Crystal record: Sc4Nb4Bi3As (Amm2)

Sc4Nb4Bi3As was derived from ScZrBi (I4/mmm; itself a constructed crystal) by replacing Zr by Nb, then replacing 25% of the Bi by As in an ordered pattern.

Structure relaxed by r2SCAN in the program VASP. Relaxed separately: PBEsol (VASP) and the machine-learned potential SevenNet-l3i5.

Computing times, on virtual CPUs of a shared Intel Xeon server
Method | k-points | One run
r2SCAN (VASP) | 5×5×5 | 3.4 min on 4 CPUs
PBEsol (VASP) | 5×5×5 | 3.2 min on 2 CPUs
r2SCAN-L (VASP) | 5×5×5 | 6.2 min on 2 CPUs
SevenNet-l3i5 | n/a | under 1 s on 1 CPU
One run is the wall time to compute the 12-atom cell from scratch, at fixed geometry with those k-points, plus any analysis of its bands, orbitals and charges, which differs between methods.

The density of states is a broadened average over interpolated bands, and can be 20% or more from the value at the Fermi level itself.

Orthorhombic, Amm2 (No. 38), with a = 5.791 Å, b = 5.792 Å, c = 15.282 Å
Sc 2a (0, 0, 0.8232), 2b (1/2, 0, 0.3373), 2b (1/2, 0, 0.6651), 2a (0, 0, 0.1637)
Nb 8f (0.246, 0.254, 0.0034)
As 2a (0, 0, 0.6340)
Bi 2b (1/2, 0, 0.1444), 2b (1/2, 0, 0.8611), 2a (0, 0, 0.3575)

Method | Formation energy (eV/atom) | Volume per atom (Å³) | Density of states within 0.4 eV of E_F (states/eV per atom)
r2SCAN | −0.526 | 21.36 | 0.68
PBEsol | −0.482 | 20.70 | 0.72
SevenNet-l3i5 | −0.419 | 22.04 | n/a

It has no band gap in r2SCAN, and the states at the Fermi level are mainly Sc d and Nb d.

At 0 K, SevenNet-l3i5 finds it unstable, with imaginary vibration at the zone centre (down to 68i cm⁻¹). Its r2SCAN energy of mixing from ScNbBi and ScNbAs in the I4/mmm structure is +36 meV/atom.